Relaxed structures from a DFT study of Ta on Al's site at the antiphase boundary on (110) in NiAl (Pm-3m)

They can include metastable forms and reference structures, such as a clean host or a free molecule. Learned potentials proposed many of the starting structures, and made any amorphous part.

A guest at one site (Al71Ni72Ta), relaxed in r2SCAN:
144
Lattice="0 8.1003 0 -8.5917 0 0 -1.4319 -2.842 24.3886" pbc="T T T"
Al -1.435 0.416 0.95
Ni -8.596 6.49 0.948
Ni -5.732 6.489 0.947
Al -7.164 0.414 0.95
Al -4.302 0.416 0.951
Ni -8.594 2.441 0.952
Ni -5.735 2.438 0.953
Ni -2.868 2.441 0.951
Al -7.164 4.465 0.952
Al -4.302 4.464 0.951
Al -1.436 4.465 0.951
Ni -2.869 6.491 0.956
Ni -8.595 0.413 2.974
Ni -5.734 0.413 2.976
Ni -2.868 0.413 2.972
Al -7.164 2.44 2.973
Al -4.302 2.44 2.971
Al -1.435 2.44 2.971
Ni -8.596 4.467 2.977
Ni -5.733 4.467 2.977
Ni -2.869 4.462 2.971
Al -7.164 6.491 2.969
Al -4.302 6.49 2.971
Al -1.436 6.49 2.971
Al -7.165 0.416 4.998
Al -4.299 0.42 4.995
Al -1.439 0.42 4.995
Ni -8.596 2.443 4.994
Ni -5.734 2.444 4.994
Ni -2.869 2.444 4.986
Al -7.165 4.471 4.998
Al -4.3 4.468 4.995
Al -1.439 4.467 4.995
Ni -8.6 6.493 4.989
Ni -5.73 6.494 4.989
Ni -2.869 6.493 4.99
Ni -8.603 0.419 7.014
Ni -5.729 0.42 7.015
Ni -2.871 0.429 7.026
Al -7.165 2.445 7.013
Al -4.299 2.448 7.011
Al -1.439 2.447 7.012
Ni -8.601 4.479 7.015
Ni -5.731 4.48 7.014
Ni -2.869 4.48 7.02
Al -7.165 6.497 7.022
Al -4.301 6.497 7.01
Al -1.437 6.498 7.01
Al -7.165 0.388 9.045
Al -1.442 0.414 9.05
Ni -8.579 2.439 9.041
Ni -5.751 2.437 9.04
Ni -2.871 2.435 9.035
Al -7.165 4.478 9.041
Al -4.301 4.452 9.047
Al -1.439 4.452 9.048
Ni -8.623 6.483 9.038
Ni -5.708 6.483 9.037
Ni -2.869 6.478 9.034
Al -4.297 0.413 9.05
Al -4.277 2.429 11.034
Al -1.462 2.43 11.033
Al -7.165 6.499 11.014
Al -4.283 6.478 11.033
Al -1.456 6.479 11.033
Ni -8.642 0.396 11.077
Ni -5.686 0.394 11.078
Ni -2.869 0.391 11.072
Ta -7.164 2.406 11.135
Ni -8.599 4.467 11.069
Ni -5.733 4.466 11.071
Ni -2.87 4.461 11.057
Ni -4.272 -0.389 13.207
Ni -1.463 -0.388 13.208
Ni -7.165 -0.329 13.164
Al -2.868 1.652 13.246
Ni -7.166 3.707 13.249
Ni -4.323 3.686 13.178
Ni -1.416 3.686 13.178
Al -8.59 5.724 13.237
Al -5.739 5.724 13.237
Al -2.869 5.677 13.235
Al -8.646 1.628 13.296
Al -5.683 1.627 13.296
Al -8.596 -0.38 15.213
Al -5.733 -0.38 15.212
Al -2.868 -0.388 15.224
Ni -4.286 1.643 15.246
Ni -1.451 1.642 15.246
Al -8.609 3.673 15.232
Al -5.72 3.674 15.231
Al -2.868 3.672 15.2
Ni -7.165 5.7 15.228
Ni -4.302 5.696 15.22
Ni -1.435 5.694 15.219
Ni -7.164 1.649 15.253
Ni -7.164 -0.428 17.237
Ni -4.301 -0.417 17.246
Ni -1.435 -0.417 17.246
Ni -4.294 3.639 17.246
Ni -1.441 3.639 17.246
Al -2.868 5.666 17.248
Al -8.6 1.614 17.26
Al -5.729 1.614 17.26
Al -2.868 1.617 17.265
Ni -7.164 3.627 17.251
Al -8.597 5.665 17.251
Al -5.731 5.665 17.251
Al -8.594 -0.404 19.269
Al -5.735 -0.404 19.268
Al -2.868 -0.404 19.27
Ni -7.164 1.622 19.275
Ni -4.299 1.621 19.286
Ni -1.437 1.623 19.287
Al -8.598 3.646 19.27
Al -5.73 3.646 19.27
Al -2.868 3.648 19.272
Ni -7.164 5.67 19.274
Ni -4.301 5.673 19.272
Ni -1.435 5.674 19.273
Al -8.596 -2.422 21.293
Al -5.732 -2.422 21.294
Al -2.869 -2.423 21.293
Ni -7.164 -0.393 21.293
Ni -4.301 -0.397 21.292
Ni -1.436 -0.396 21.295
Al -8.594 1.628 21.297
Al -5.734 1.627 21.297
Al -2.869 1.627 21.3
Ni -7.164 3.659 21.294
Ni -4.3 3.654 21.295
Ni -1.436 3.654 21.295
Ni -7.164 -2.428 23.313
Ni -4.301 -2.426 23.314
Ni -1.436 -2.428 23.312
Al -8.595 -0.402 23.318
Al -5.734 -0.401 23.317
Al -2.868 -0.401 23.317
Ni -7.165 1.624 23.316
Ni -4.3 1.624 23.318
Ni -1.436 1.623 23.317
Al -8.596 3.649 23.316
Al -5.732 3.649 23.317
Al -2.869 3.649 23.318

A guest at one site (Al71Ni72Ta), relaxed in r2SCAN:
144
Lattice="0 8.1003 0 -8.5917 0 0 -1.4319 -2.842 24.3886" pbc="T T T"
Al -7.164 0.419 0.947
Al -4.302 0.419 0.944
Al -1.435 0.419 0.944
Ni -2.869 2.444 0.948
Al -7.165 4.469 0.946
Al -4.301 4.469 0.947
Al -1.436 4.469 0.947
Ni -2.868 6.495 0.947
Ni -8.594 2.446 0.951
Ni -5.734 2.446 0.952
Ni -8.595 6.493 0.951
Ni -5.735 6.492 0.953
Ni -8.595 0.416 2.974
Ni -5.734 0.417 2.975
Ni -2.869 0.416 2.964
Al -7.165 2.446 2.973
Al -4.3 2.443 2.965
Al -1.438 2.442 2.964
Ni -8.599 4.467 2.97
Ni -5.731 4.467 2.97
Ni -2.869 4.467 2.974
Al -7.165 6.491 2.973
Al -4.299 6.494 2.965
Al -1.438 6.494 2.965
Al -7.165 0.424 4.999
Al -4.295 0.424 4.986
Al -1.442 0.423 4.986
Ni -8.608 2.451 4.98
Ni -5.723 2.452 4.979
Ni -2.869 2.452 4.984
Al -7.165 4.473 5.001
Al -4.303 4.474 4.995
Al -1.436 4.474 4.995
Ni -8.607 6.494 4.979
Ni -5.723 6.495 4.98
Ni -2.871 6.494 4.986
Ni -8.605 0.439 7.019
Ni -5.725 0.438 7.019
Ni -2.871 0.435 7.007
Al -7.165 2.477 7
Al -4.297 2.452 7.017
Al -1.442 2.452 7.018
Ni -8.618 4.486 7.023
Ni -5.713 4.485 7.023
Ni -2.869 4.488 7.021
Al -7.165 6.482 6.998
Al -4.298 6.508 7.019
Al -1.44 6.509 7.018
Ta -7.165 0.412 9.078
Al -4.267 0.406 9.063
Al -1.472 0.406 9.061
Ni -2.87 2.446 9.052
Ni -8.615 2.455 9.057
Ni -5.717 2.454 9.057
Al -7.166 4.456 9.061
Al -4.285 4.459 9.06
Al -1.453 4.459 9.06
Ni -8.607 6.463 9.059
Ni -5.723 6.463 9.059
Ni -2.868 6.468 9.053
Al -4.29 2.423 11.046
Al -1.45 2.423 11.047
Al -4.293 6.482 11.047
Al -1.445 6.481 11.047
Ni -8.608 0.388 11.104
Ni -5.722 0.389 11.101
Ni -2.868 0.395 11.092
Al -7.166 2.466 11.068
Ni -8.629 4.447 11.078
Ni -5.702 4.446 11.077
Ni -2.87 4.451 11.086
Al -7.165 6.433 11.065
Ni -7.162 -0.374 13.195
Ni -4.3 -0.381 13.219
Ni -1.44 -0.381 13.219
Al -2.868 1.636 13.248
Ni -7.165 3.682 13.204
Ni -4.3 3.667 13.205
Ni -1.44 3.666 13.205
Al -8.606 5.692 13.244
Al -5.723 5.691 13.243
Al -2.868 5.689 13.248
Al -8.601 1.644 13.256
Al -5.728 1.645 13.255
Al -8.594 -0.39 15.212
Al -5.734 -0.389 15.214
Al -2.868 -0.387 15.22
Ni -7.164 1.634 15.235
Ni -4.299 1.639 15.234
Ni -1.437 1.638 15.234
Al -8.597 3.662 15.214
Al -5.733 3.662 15.214
Al -2.868 3.661 15.214
Ni -7.164 5.68 15.221
Ni -4.3 5.688 15.233
Ni -1.438 5.688 15.232
Ni -7.163 -0.416 17.236
Ni -4.299 -0.415 17.241
Ni -1.435 -0.414 17.243
Ni -7.164 3.633 17.241
Ni -4.302 3.637 17.237
Ni -1.434 3.637 17.237
Al -8.596 1.616 17.253
Al -5.732 1.616 17.254
Al -2.868 1.618 17.255
Al -8.595 5.667 17.25
Al -5.735 5.666 17.25
Al -2.867 5.666 17.253
Al -8.595 -0.403 19.266
Al -5.733 -0.403 19.266
Al -2.869 -0.403 19.267
Ni -7.164 1.625 19.277
Ni -4.3 1.621 19.277
Ni -1.435 1.621 19.276
Al -8.597 3.648 19.266
Al -5.731 3.647 19.266
Al -2.869 3.647 19.264
Ni -7.163 5.674 19.273
Ni -4.301 5.672 19.274
Ni -1.436 5.673 19.276
Al -8.596 -2.423 21.292
Al -5.734 -2.423 21.292
Al -2.868 -2.423 21.292
Ni -7.165 -0.394 21.29
Ni -4.301 -0.397 21.292
Ni -1.436 -0.396 21.291
Al -8.596 1.628 21.293
Al -5.732 1.628 21.293
Al -2.869 1.627 21.293
Ni -7.164 3.653 21.289
Ni -4.3 3.654 21.292
Ni -1.438 3.653 21.29
Ni -7.167 -2.425 23.31
Ni -4.3 -2.423 23.307
Ni -1.434 -2.423 23.31
Al -8.596 -0.398 23.315
Al -5.734 -0.4 23.315
Al -2.867 -0.399 23.315
Ni -7.164 1.626 23.308
Ni -4.3 1.627 23.315
Ni -1.437 1.627 23.307
Al -8.596 3.651 23.314
Al -5.734 3.653 23.315
Al -2.867 3.652 23.315

A guest at one site (Al71Ni72Ta), relaxed in r2SCAN:
144
Lattice="0 8.1003 0 -8.5917 0 0 -1.4319 -2.842 24.3886" pbc="T T T"
Al -7.165 0.415 0.947
Al -4.298 0.419 0.938
Al -1.44 0.418 0.938
Ni -8.597 2.443 0.948
Ni -5.733 2.444 0.948
Ni -2.869 2.443 0.937
Al -7.165 4.472 0.946
Al -4.298 4.468 0.938
Al -1.44 4.468 0.937
Ni -8.6 6.493 0.944
Ni -5.729 6.494 0.944
Ni -2.869 6.494 0.95
Ni -8.61 0.412 2.957
Ni -5.72 0.412 2.957
Ni -2.871 0.411 2.969
Al -7.165 2.442 2.966
Al -4.293 2.442 2.952
Al -1.446 2.442 2.953
Ni -8.61 4.469 2.956
Ni -5.722 4.469 2.955
Ni -2.869 4.472 2.968
Al -7.166 6.493 2.969
Al -4.303 6.492 2.965
Al -1.435 6.492 2.965
Al -7.166 0.396 4.973
Al -4.298 0.425 5.001
Al -1.442 0.426 5.001
Ni -8.609 2.447 4.972
Ni -5.722 2.445 4.972
Ni -2.872 2.446 4.97
Al -7.166 4.499 4.971
Al -4.299 4.468 5
Al -1.442 4.468 5
Ni -8.619 6.497 4.987
Ni -5.712 6.497 4.987
Ni -2.869 6.497 4.985
Ni -8.613 0.416 7.038
Ni -5.719 0.415 7.037
Ni -2.87 0.416 7.041
Ta -7.167 2.45 7.017
Al -4.268 2.452 7.028
Al -1.472 2.452 7.025
Ni -8.608 4.5 7.034
Ni -5.727 4.499 7.034
Ni -2.87 4.499 7.038
Al -7.166 6.503 7.025
Al -4.288 6.501 7.025
Al -1.451 6.501 7.025
Al -7.165 0.385 9.096
Al -4.299 0.408 9.076
Al -1.439 0.408 9.076
Ni -8.6 2.43 9.075
Ni -5.732 2.429 9.073
Ni -2.868 2.428 9.077
Al -7.165 4.48 9.098
Al -4.299 4.45 9.073
Al -1.44 4.452 9.072
Ni -8.618 6.481 9.061
Ni -5.713 6.481 9.06
Ni -2.87 6.48 9.065
Al -7.165 6.477 11.041
Ni -8.608 0.39 11.099
Ni -5.72 0.391 11.097
Ni -2.87 0.395 11.087
Al -7.165 2.424 11.054
Al -4.297 2.427 11.061
Al -1.442 2.426 11.063
Ni -8.61 4.447 11.093
Ni -5.719 4.447 11.094
Ni -2.867 4.45 11.086
Al -4.302 6.477 11.052
Al -1.437 6.478 11.051
Ni -7.165 -0.379 13.206
Ni -4.3 -0.38 13.215
Ni -1.437 -0.38 13.214
Al -8.598 1.641 13.247
Al -5.73 1.64 13.246
Al -2.868 1.639 13.248
Ni -7.163 3.67 13.207
Ni -4.301 3.673 13.214
Ni -1.435 3.673 13.215
Al -8.594 5.693 13.241
Al -5.733 5.692 13.241
Al -2.867 5.689 13.245
Al -8.594 -0.384 15.213
Al -5.734 -0.384 15.212
Al -2.867 -0.385 15.215
Ni -7.163 1.643 15.227
Ni -4.299 1.641 15.231
Ni -1.437 1.642 15.232
Al -8.595 3.666 15.212
Al -5.732 3.666 15.213
Al -2.868 3.667 15.215
Ni -7.163 5.691 15.229
Ni -4.303 5.692 15.226
Ni -1.433 5.692 15.227
Ni -7.162 -0.41 17.237
Ni -4.3 -0.413 17.235
Ni -1.436 -0.412 17.238
Al -8.595 1.619 17.25
Ni -7.164 3.641 17.236
Ni -4.3 3.638 17.237
Ni -1.434 3.638 17.236
Al -8.596 5.671 17.25
Al -5.731 5.67 17.25
Al -2.868 5.669 17.248
Al -5.732 1.62 17.25
Al -2.869 1.619 17.252
Al -8.595 -0.403 19.263
Al -5.733 -0.403 19.263
Al -2.867 -0.402 19.263
Ni -7.164 1.624 19.271
Ni -4.299 1.622 19.275
Ni -1.435 1.623 19.272
Al -8.596 3.648 19.262
Al -5.731 3.648 19.263
Al -2.869 3.647 19.263
Ni -7.164 5.671 19.27
Ni -4.3 5.673 19.273
Ni -1.437 5.672 19.271
Al -8.596 -2.422 21.289
Al -5.734 -2.421 21.29
Al -2.867 -2.421 21.289
Ni -7.167 -0.395 21.287
Ni -4.3 -0.394 21.283
Ni -1.434 -0.394 21.286
Al -8.596 1.629 21.29
Al -5.734 1.628 21.29
Al -2.867 1.628 21.29
Ni -7.165 3.655 21.282
Ni -4.3 3.656 21.291
Ni -1.436 3.656 21.282
Ni -7.166 -2.425 23.311
Ni -4.3 -2.423 23.303
Ni -1.435 -2.425 23.309
Al -8.596 -0.398 23.311
Al -5.734 -0.398 23.307
Al -2.867 -0.398 23.307
Ni -7.166 1.629 23.311
Ni -4.301 1.627 23.304
Ni -1.435 1.629 23.31
Al -8.597 3.652 23.308
Al -5.733 3.652 23.309
Al -2.868 3.653 23.31

A guest at one site (Al71Ni72Ta), relaxed in r2SCAN:
144
Lattice="0 8.1003 0 -8.5917 0 0 -1.4319 -2.842 24.3886" pbc="T T T"
Al -7.165 0.394 0.922
Al -4.297 0.421 0.946
Al -1.441 0.422 0.946
Ni -8.606 2.444 0.933
Ni -5.723 2.442 0.933
Ni -2.87 2.444 0.928
Al -7.165 4.492 0.922
Al -4.297 4.465 0.945
Al -1.441 4.465 0.945
Ni -8.617 6.494 0.945
Ni -5.712 6.494 0.944
Ni -2.869 6.494 0.943
Ni -8.61 0.4 2.983
Ni -5.719 0.4 2.982
Ni -2.869 0.398 2.981
Ta -7.165 2.442 2.982
Al -4.265 2.443 2.978
Al -1.473 2.442 2.977
Ni -8.611 4.483 2.981
Ni -5.72 4.483 2.982
Ni -2.869 4.484 2.98
Al -7.164 6.493 2.979
Al -4.288 6.492 2.978
Al -1.45 6.493 2.978
Al -7.164 0.397 5.041
Al -4.296 0.426 5.017
Al -1.442 0.426 5.017
Ni -8.611 2.447 5.024
Ni -5.719 2.447 5.023
Ni -2.868 2.448 5.027
Al -7.164 4.497 5.041
Al -4.296 4.469 5.017
Al -1.442 4.469 5.016
Ni -8.619 6.497 5.01
Ni -5.711 6.496 5.01
Ni -2.869 6.497 5.01
Al -7.165 2.453 7.037
Al -7.165 6.501 7.033
Al -4.303 6.503 7.038
Al -1.436 6.503 7.038
Ni -8.607 0.43 7.062
Ni -5.723 0.43 7.061
Ni -2.87 0.429 7.052
Al -4.293 2.452 7.05
Al -1.445 2.452 7.05
Ni -8.61 4.487 7.061
Ni -5.722 4.488 7.062
Ni -2.868 4.489 7.051
Al -7.165 0.402 9.073
Al -4.3 0.406 9.081
Al -1.439 0.406 9.08
Ni -8.598 2.431 9.059
Ni -5.732 2.431 9.06
Ni -2.869 2.429 9.07
Al -7.165 4.459 9.072
Al -4.298 4.455 9.081
Al -1.44 4.455 9.081
Ni -8.601 6.48 9.062
Ni -5.73 6.48 9.062
Ni -2.869 6.481 9.058
Al -7.165 2.429 11.044
Al -4.303 2.427 11.048
Al -1.435 2.429 11.047
Al -7.165 6.478 11.044
Al -4.3 6.479 11.045
Al -1.438 6.479 11.046
Ni -8.594 0.396 11.08
Ni -5.738 0.396 11.08
Ni -2.867 0.398 11.082
Ni -5.733 4.449 11.078
Ni -2.869 4.445 11.084
Ni -8.596 4.45 11.076
Ni -7.164 -0.378 13.2
Ni -4.3 -0.376 13.2
Ni -1.439 -0.377 13.202
Al -8.596 1.641 13.236
Al -5.733 1.641 13.236
Al -2.869 1.644 13.237
Ni -7.165 3.674 13.199
Ni -4.302 3.674 13.201
Ni -1.435 3.674 13.2
Al -8.596 5.693 13.235
Al -5.731 5.693 13.236
Al -2.869 5.692 13.236
Al -8.596 -0.386 15.204
Al -5.734 -0.386 15.205
Al -2.867 -0.385 15.205
Ni -7.165 1.64 15.218
Ni -4.3 1.639 15.221
Ni -1.436 1.64 15.219
Al -8.596 3.664 15.203
Al -5.732 3.665 15.204
Al -2.869 3.665 15.204
Ni -7.164 5.689 15.217
Ni -4.3 5.691 15.221
Ni -1.436 5.689 15.219
Ni -7.166 -0.415 17.227
Ni -4.299 -0.414 17.224
Ni -1.433 -0.414 17.227
Al -8.596 1.617 17.242
Al -5.734 1.617 17.242
Al -2.867 1.617 17.243
Ni -7.164 3.636 17.224
Ni -4.3 3.636 17.232
Ni -1.435 3.636 17.223
Al -8.596 5.667 17.242
Al -5.734 5.668 17.243
Al -2.867 5.668 17.243
Al -8.596 -0.402 19.256
Al -5.734 -0.403 19.252
Al -2.867 -0.403 19.253
Ni -7.166 1.625 19.268
Ni -4.301 1.622 19.261
Ni -1.434 1.624 19.267
Al -8.596 3.648 19.254
Al -5.733 3.648 19.255
Al -2.867 3.647 19.255
Ni -7.166 5.672 19.268
Ni -4.3 5.673 19.261
Ni -1.434 5.672 19.266
Al -8.597 -2.425 21.285
Al -5.73 -2.422 21.277
Al -2.871 -2.422 21.277
Ni -7.166 -0.395 21.282
Ni -4.301 -0.396 21.272
Ni -1.436 -0.396 21.282
Al -8.597 1.631 21.286
Al -5.731 1.627 21.278
Al -2.871 1.627 21.277
Ni -7.161 3.655 21.279
Ni -4.301 3.654 21.283
Ni -1.439 3.654 21.279
Ni -7.153 -2.429 23.292
Ni -4.302 -2.429 23.302
Ni -1.448 -2.429 23.292
Al -8.596 -0.399 23.305
Al -5.726 -0.398 23.293
Al -2.875 -0.399 23.293
Ni -7.154 1.63 23.292
Ni -4.3 1.63 23.302
Ni -1.448 1.63 23.293
Al -8.597 3.651 23.31
Al -5.734 3.651 23.304
Al -2.867 3.651 23.304

A guest at one site (Al71Ni72Ta), relaxed in r2SCAN:
144
Lattice="0 8.1003 0 -8.5917 0 0 -1.4319 -2.842 24.3886" pbc="T T T"
Ta -7.164 0.421 0.954
Al -4.265 0.42 0.954
Al -1.472 0.42 0.953
Ni -8.61 2.463 0.957
Ni -5.72 2.463 0.956
Ni -2.869 2.463 0.956
Al -7.165 4.47 0.954
Al -4.287 4.47 0.953
Al -1.45 4.47 0.953
Ni -8.609 6.479 0.957
Ni -5.719 6.478 0.957
Ni -2.868 6.478 0.957
Ni -8.607 0.417 3.004
Ni -5.722 0.416 3.003
Ni -2.868 0.416 3.008
Al -4.297 2.439 2.987
Al -1.441 2.44 2.986
Al -7.164 2.468 3.012
Ni -8.618 4.467 2.991
Ni -5.711 4.466 2.991
Ni -2.869 4.466 2.993
Al -7.164 6.469 3.011
Al -4.296 6.497 2.987
Al -1.441 6.497 2.987
Al -7.165 0.424 5.02
Al -4.294 0.423 5.032
Al -1.444 0.423 5.033
Ni -8.609 2.453 5.022
Ni -5.722 2.453 5.022
Ni -2.868 2.452 5.011
Al -7.165 4.474 5.015
Al -4.302 4.473 5.022
Al -1.436 4.474 5.022
Ni -8.608 6.495 5.023
Ni -5.721 6.495 5.022
Ni -2.87 6.493 5.011
Ni -8.597 0.433 7.047
Ni -5.734 0.434 7.047
Al -7.165 2.455 7.032
Al -4.298 2.452 7.04
Al -1.44 2.451 7.04
Ni -8.601 4.483 7.05
Ni -2.87 4.484 7.046
Al -7.165 6.499 7.032
Al -4.298 6.502 7.04
Al -1.44 6.502 7.04
Ni -2.87 0.434 7.057
Ni -5.731 4.483 7.05
Al -7.165 0.402 9.072
Al -4.302 0.403 9.076
Al -1.437 0.403 9.076
Ni -8.596 2.428 9.055
Ni -5.734 2.429 9.057
Ni -2.871 2.427 9.062
Al -7.165 4.453 9.074
Al -4.302 4.453 9.073
Al -1.437 4.453 9.073
Ni -8.596 6.476 9.056
Ni -5.735 6.476 9.056
Ni -2.869 6.478 9.06
Al -7.166 2.425 11.04
Al -4.302 2.426 11.042
Al -1.437 2.425 11.04
Al -7.165 6.475 11.041
Al -4.302 6.476 11.041
Al -1.436 6.477 11.041
Ni -8.594 0.395 11.076
Ni -5.734 0.394 11.078
Ni -2.87 0.394 11.081
Ni -8.597 4.443 11.08
Ni -5.734 4.443 11.081
Ni -2.868 4.446 11.074
Ni -7.166 -0.377 13.196
Ni -4.3 -0.381 13.199
Ni -1.436 -0.379 13.196
Al -8.596 1.641 13.231
Al -5.732 1.64 13.232
Al -2.869 1.64 13.233
Ni -7.165 3.671 13.196
Ni -4.3 3.671 13.199
Ni -1.438 3.67 13.197
Al -8.596 5.69 13.232
Al -5.734 5.691 13.233
Al -2.867 5.69 13.231
Al -8.596 -0.385 15.201
Al -5.735 -0.387 15.201
Al -2.866 -0.386 15.202
Ni -7.165 1.64 15.212
Ni -4.3 1.639 15.22
Ni -1.436 1.64 15.212
Al -8.596 3.664 15.201
Al -5.734 3.665 15.202
Al -2.867 3.665 15.202
Ni -7.168 5.689 15.215
Ni -4.3 5.69 15.212
Ni -1.434 5.69 15.215
Ni -7.165 -0.412 17.228
Ni -4.3 -0.414 17.22
Ni -1.434 -0.411 17.227
Al -8.597 1.618 17.237
Al -5.733 1.618 17.238
Al -2.868 1.618 17.238
Ni -7.165 3.635 17.228
Ni -4.3 3.637 17.221
Ni -1.434 3.636 17.226
Al -8.596 5.668 17.239
Al -5.734 5.668 17.235
Al -2.867 5.669 17.235
Al -5.73 -0.402 19.247
Al -2.871 -0.402 19.247
Al -5.73 3.649 19.247
Al -2.87 3.648 19.247
Al -8.596 -0.399 19.256
Ni -7.161 1.624 19.26
Ni -4.3 1.624 19.265
Ni -1.439 1.623 19.26
Al -8.597 3.645 19.256
Ni -7.165 5.674 19.263
Ni -4.3 5.673 19.254
Ni -1.436 5.674 19.263
Al -8.597 -2.421 21.28
Al -5.726 -2.421 21.268
Al -2.875 -2.421 21.268
Ni -7.154 -0.39 21.267
Ni -4.3 -0.39 21.278
Ni -1.449 -0.391 21.268
Al -8.597 1.629 21.284
Al -5.734 1.629 21.279
Al -2.867 1.629 21.278
Ni -7.153 3.652 21.268
Ni -4.302 3.651 21.277
Ni -1.448 3.651 21.268
Ni -7.157 -2.423 23.291
Ni -4.302 -2.422 23.286
Ni -1.444 -2.422 23.292
Al -8.597 -0.372 23.284
Al -5.729 -0.401 23.309
Al -2.873 -0.401 23.309
Ni -7.143 1.628 23.303
Ni -4.3 1.628 23.3
Ni -1.458 1.629 23.304
Al -8.597 3.629 23.285
Al -5.729 3.657 23.31
Al -2.873 3.658 23.309
